Relaxed crystal structures

BaFe2O4 (I-4), relaxed in r2SCAN+U:
{"group": "I-4", "cell": {"a": 5.603, "c": 7.711}, "sites": [["Ba", "2d", 0, 0.5, 0.75], ["Fe", "2a", 0, 0, 0], ["Fe", "2c", 0, 0.5, 0.25], ["O", "8g", 0.1356, 0.2545, 0.1187]]}
